Relaxed structures: Fdd2 Sr3As4(010) on F-43m GaP(100)

2 cells of Sr3As4(010) on 6 of GaP(100), with [10-1] along [01-1]; the film is strained by +4.3% and −4.6% in the plane and +0.4% along its normal. The learned potential PET-MAD placed the film on the substrate, for up to three pairs of terminations. DFT then relaxed up to 6 Å on each side of the interface, with the rest of the substrate held and the rest of the film rigid, and the same atoms of each slab alone.

The interface (40 As, 42 Ga, 42 P and 30 Sr atoms), relaxed in r2SCAN+rVV10:
154
Lattice="0 7.6854 0 -11.5282 -3.8427 0 0 0 53.76" pbc="T T F"
Ga -9.606 -1.92 6.833
Ga -5.764 1.923 6.833
Ga -1.921 5.766 6.833
P -5.759 -0.251 6.964
P -9.603 0.254 6.963
P -1.918 0.254 6.963
P -9.601 3.591 6.964
P -1.916 3.591 6.964
P -5.761 4.096 6.963
Ga -11.525 -0.002 8.411
Ga -7.68 -0.001 8.41
Ga -3.84 -0.002 8.411
Ga -11.523 3.842 8.41
Ga -7.683 3.841 8.411
Ga -3.838 3.842 8.41
P -11.521 -1.923 9.795
P -7.687 -1.923 9.794
P -7.679 1.92 9.795
P -3.845 1.92 9.794
P -3.836 5.762 9.795
P -0.002 5.763 9.794
Ga -5.763 -1.921 11.143
Ga -9.605 1.922 11.143
Ga -1.92 1.922 11.143
Ga -9.602 -1.922 11.15
Ga -5.759 1.921 11.15
Ga -1.917 5.763 11.15
P -9.607 0 12.503
P -5.764 0 12.503
P -1.921 0 12.503
P -9.607 3.843 12.503
P -5.764 3.843 12.503
P -1.921 3.843 12.503
Ga -7.685 0 13.862
Ga -3.843 0 13.862
Ga 0 0 13.862
Ga -7.685 3.843 13.862
Ga -3.843 3.843 13.862
Ga 0 3.843 13.862
P -7.685 -1.921 15.22
P -7.685 1.921 15.22
P -3.843 1.921 15.22
P 0 1.921 15.22
P -3.843 5.764 15.22
P 0 5.764 15.22
Ga -9.607 -1.921 16.579
Ga -5.764 -1.921 16.579
Ga -9.607 1.921 16.579
Ga -5.764 1.921 16.579
Ga -1.921 1.921 16.579
Ga -1.921 5.764 16.579
P -9.607 0 17.938
P -5.764 0 17.938
P -1.921 0 17.938
P -9.607 3.843 17.938
P -5.764 3.843 17.938
P -1.921 3.843 17.938
Ga -7.675 -0.005 19.314
Ga -3.854 0.01 19.314
Ga 0.001 0.002 19.289
Ga -7.678 3.837 19.311
Ga 0.001 3.837 19.256
Ga -3.85 3.865 19.3
P -11.519 -1.899 20.613
P -0.002 5.736 20.608
P -7.66 -1.93 20.683
P -7.637 1.916 20.684
P -3.891 1.953 20.655
P -3.868 5.774 20.687
Ga -1.946 1.996 21.937
Ga -9.605 -1.968 22.004
Ga -9.595 1.883 21.963
Ga -1.91 5.792 21.998
Ga -5.745 1.985 22.138
Ga -5.771 5.742 22.124
P -1.669 0.109 23.28
P -9.891 3.755 23.325
P -9.355 -0.04 23.488
P -5.856 0.03 23.51
P -2.176 3.869 23.476
Ga -0.001 3.893 23.465
P -5.635 3.864 23.628
Ga -3.687 -0.276 24.17
Ga -7.839 3.929 24.213
Sr -0.111 0.751 25.825
Sr -6.019 -1.213 26.222
As -2.758 6.488 26.237
As -8.396 4.677 26.468
As -2.74 2.481 27.282
As -8.464 0.584 27.393
As -9.519 2.83 27.582
Sr -6.157 2.796 27.622
Sr -0.49 4.76 27.625
As -3.738 4.783 27.674
As -0.834 1.959 28.844
As -6.603 0.095 29.034
Sr -3.173 -0.1 29.136
Sr -8.97 -2.019 29.197
Sr -8.861 1.787 30.524
Sr -3.062 3.683 30.507
As -6.584 3.969 30.658
As -0.804 5.894 30.656
Sr -6.148 -1.018 32.099
As -9.487 -0.914 32.069
Sr -0.384 0.903 32.099
As -3.723 1.008 32.069
As -8.515 4.438 32.156
As -2.751 6.359 32.156
As -8.417 0.769 33.504
As -2.653 2.69 33.504
Sr -5.93 2.852 33.55
Sr -0.166 4.773 33.55
Sr -8.811 -1.953 35.096
Sr -3.047 -0.031 35.096
As -11.293 3.655 35.141
As -5.529 5.577 35.141
As -11.401 -0.363 36.485
As -5.637 1.558 36.485
Sr -9.031 1.865 36.544
Sr -3.267 3.786 36.544
As -6.603 3.895 36.573
As -0.839 5.816 36.573
As -9.454 -0.839 37.986
As -3.69 1.082 37.986
Sr -5.978 -1.092 38.1
Sr -0.214 0.83 38.1
Sr -5.984 2.752 39.523
Sr -0.22 4.674 39.523
As -9.45 3 39.637
As -3.686 4.921 39.637
Sr -9.03 -1.979 41.079
Sr -3.266 -0.057 41.079
As -6.605 0.047 41.05
As -0.841 1.968 41.05
As -11.397 3.477 41.136
As -5.633 5.399 41.136
As -11.262 -0.206 42.462
As -5.498 1.715 42.462
Sr -8.794 1.912 42.522
Sr -3.03 3.833 42.522
Sr -5.935 -1.058 44.064
Sr -0.171 0.864 44.064
As -8.426 4.616 44.143
As -2.661 6.537 44.143
As -8.479 0.681 45.411
As -2.715 2.602 45.411
Sr -6.116 2.765 45.385
Sr -0.351 4.687 45.385
As -9.408 2.959 45.712
As -3.644 4.88 45.712
Sr -9.152 -1.838 46.931
Sr -3.387 0.084 46.931
As -6.608 0.07 46.954
As -0.844 1.992 46.954

The strained slab of Fdd2 Sr3As4(010) alone (40 As and 30 Sr atoms), relaxed in r2SCAN+rVV10:
70
Lattice="0 7.6854 0 -11.5282 -3.8427 0 0 0 34.56" pbc="T T F"
As -8.468 4.64 6.911
As -2.704 6.561 6.911
Sr -5.92 -1.193 6.973
Sr -0.156 0.728 6.973
As -8.423 0.542 8.043
As -2.659 2.464 8.043
As -9.402 2.849 8.287
As -3.637 4.77 8.287
Sr -6.218 2.896 8.457
Sr -0.454 4.817 8.457
As -6.561 0.098 9.716
As -0.797 2.02 9.716
Sr -8.906 -2.048 9.846
Sr -3.142 -0.127 9.846
Sr -8.842 1.77 11.234
Sr -3.078 3.692 11.234
As -6.565 3.973 11.402
As -0.801 5.895 11.402
Sr -6.145 -1.02 12.819
As -9.483 -0.916 12.79
Sr -0.381 0.902 12.819
As -3.719 1.006 12.79
As -8.511 4.436 12.876
As -2.747 6.357 12.876
As -8.413 0.767 14.224
As -2.649 2.688 14.224
Sr -5.926 2.85 14.27
Sr -0.162 4.771 14.27
Sr -8.807 -1.955 15.816
Sr -3.043 -0.033 15.816
As -11.289 3.654 15.861
As -5.525 5.575 15.861
As -11.397 -0.365 17.206
As -5.633 1.556 17.206
Sr -9.027 1.863 17.264
Sr -3.263 3.784 17.264
As -6.599 3.893 17.294
As -0.835 5.814 17.294
As -9.451 -0.841 18.706
As -3.687 1.08 18.706
Sr -5.974 -1.093 18.82
Sr -0.21 0.828 18.82
Sr -5.98 2.751 20.243
Sr -0.216 4.672 20.243
As -9.446 2.998 20.357
As -3.682 4.92 20.357
Sr -9.027 -1.98 21.8
Sr -3.263 -0.059 21.8
As -6.601 0.045 21.77
As -0.837 1.966 21.77
As -11.393 3.475 21.856
As -5.629 5.397 21.856
As -11.258 -0.208 23.182
As -5.494 1.714 23.182
Sr -8.791 1.91 23.242
Sr -3.027 3.832 23.242
Sr -5.931 -1.06 24.785
Sr -0.167 0.862 24.785
As -8.422 4.614 24.863
As -2.658 6.535 24.863
As -8.475 0.679 26.131
As -2.711 2.6 26.131
Sr -6.112 2.764 26.105
Sr -0.348 4.685 26.105
As -9.405 2.957 26.433
As -3.64 4.878 26.433
Sr -9.148 -1.84 27.651
As -6.604 0.068 27.675
Sr -3.384 0.082 27.651
As -0.84 1.99 27.675

The interface (40 As, 42 Ga, 42 P and 30 Sr atoms), relaxed in r2SCAN+rVV10:
154
Lattice="0 7.6854 0 -11.5282 -3.8427 0 0 0 56" pbc="T T F"
P -5.761 -0.011 7.287
P -9.604 3.831 7.287
P -1.919 3.831 7.287
Ga -7.219 -0.002 8.98
Ga -4.31 -0.001 8.985
Ga -11.062 3.841 8.98
Ga -8.153 3.842 8.985
Ga -3.376 3.841 8.98
Ga -0.467 3.842 8.985
P -11.526 -1.923 10.262
P -7.686 -1.921 10.262
P -7.683 1.92 10.262
P -3.843 1.922 10.262
P -3.841 5.763 10.262
P 0 5.765 10.262
Ga -9.606 -1.896 11.642
Ga -9.606 1.894 11.641
Ga -5.763 1.947 11.642
Ga -1.92 1.894 11.641
Ga -5.763 5.737 11.641
Ga -1.92 5.79 11.642
P -9.608 -0.001 13.012
P -5.765 -0.001 12.985
P -1.922 -0.001 13.012
P -9.608 3.842 12.985
P -5.765 3.842 13.012
P -1.922 3.842 12.985
Ga -7.685 0 14.351
Ga -3.843 0 14.351
Ga 0 0 14.351
Ga -7.685 3.843 14.351
Ga -3.843 3.843 14.351
Ga 0 3.843 14.351
P -7.685 -1.921 15.709
P -7.685 1.921 15.709
P -3.843 1.921 15.709
P 0 1.921 15.709
P -3.843 5.764 15.709
P 0 5.764 15.709
Ga -9.607 -1.921 17.068
Ga -5.764 -1.921 17.068
Ga -9.607 1.921 17.068
Ga -5.764 1.921 17.068
Ga -1.921 1.921 17.068
Ga -1.921 5.764 17.068
P -9.607 0 18.427
P -5.764 0 18.427
P -1.921 0 18.427
P -9.607 3.843 18.427
P -5.764 3.843 18.427
P -1.921 3.843 18.427
Ga -7.685 0 19.785
Ga -3.843 0 19.785
Ga 0 0 19.785
Ga -7.685 3.843 19.785
Ga -3.843 3.843 19.785
Ga 0 3.843 19.785
P -7.677 -1.938 21.131
P -3.807 1.905 21.13
P -3.841 5.775 21.136
P -11.503 -1.934 21.171
P -11.496 1.947 21.166
P -7.705 1.94 21.152
Ga -5.747 1.902 22.437
Ga -9.556 -1.954 22.531
Ga -1.901 1.879 22.531
Ga -5.763 5.644 22.488
Ga -1.916 5.851 22.486
Ga -9.596 2.078 22.588
P -5.753 -0.067 23.747
P -2.004 3.898 23.747
P -9.56 0.043 23.815
P -5.704 3.734 23.878
P -1.858 -0.005 23.996
P -9.498 3.959 24.118
Ga -0.059 3.7 24.92
Ga -7.595 0.414 25.03
Ga -3.94 0.076 25.181
Ga -3.784 3.606 25.293
Ga -11.472 -3.36 25.448
Ga -7.423 3.619 25.494
P -4.031 5.66 26.593
P -0.322 2.487 26.735
P -7.52 1.696 26.844
As -6.27 5.395 27.119
Sr -9.053 -1.167 27.774
Sr -2.545 0.596 27.879
As -11.022 3.878 27.934
As -5.237 1.909 29.087
As -6.249 4.233 29.274
Sr -2.971 4.249 29.328
As -11.119 0.024 29.542
Sr -8.769 2.341 29.513
As -0.492 6.146 29.467
As -3.35 1.454 30.756
Sr -5.744 -0.65 30.877
As -9.05 -0.484 30.861
Sr -11.468 -2.628 30.965
Sr -5.631 3.148 32.294
Sr -11.449 1.254 32.401
As -3.374 5.351 32.428
As -9.115 3.41 32.49
Sr -8.694 -1.562 33.897
Sr -2.93 0.359 33.897
As -6.268 0.464 33.867
As -0.504 2.385 33.867
As -11.06 3.894 33.953
As -5.296 5.815 33.953
As -10.962 0.225 35.302
As -5.198 2.146 35.302
Sr -8.475 2.307 35.348
Sr -2.711 4.229 35.348
As -8.074 -2.652 36.939
Sr -11.357 -2.497 36.894
As -2.31 -0.731 36.939
Sr -5.592 -0.575 36.894
As -8.182 1.014 38.284
As -2.418 2.936 38.284
Sr -5.812 3.242 38.342
Sr -0.048 5.163 38.342
As -9.148 3.351 38.371
As -3.384 5.272 38.371
As -6.235 0.538 39.784
As -0.471 2.46 39.784
Sr -8.523 -1.635 39.898
Sr -2.759 0.286 39.898
Sr -8.529 2.209 41.321
Sr -2.765 4.13 41.321
As -6.231 4.378 41.435
As -0.467 6.299 41.435
As -9.15 -0.497 42.848
As -3.386 1.424 42.848
Sr -5.812 -0.601 42.877
Sr -0.048 1.32 42.877
As -8.178 4.855 42.934
As -2.414 6.776 42.934
As -8.043 1.171 44.26
Sr -11.34 1.368 44.32
As -2.279 3.093 44.26
Sr -5.575 3.29 44.32
As -10.971 -3.614 45.941
As -5.207 -1.692 45.941
Sr -8.48 -1.602 45.862
Sr -2.716 0.319 45.862
As -11.024 0.137 47.209
As -5.26 2.058 47.209
Sr -8.661 2.221 47.183
Sr -2.897 4.143 47.183
As -6.189 4.336 47.511
As -0.425 6.258 47.511
Sr -5.933 -0.46 48.729
Sr -0.169 1.461 48.729
As -9.153 -0.474 48.752
As -3.389 1.448 48.752
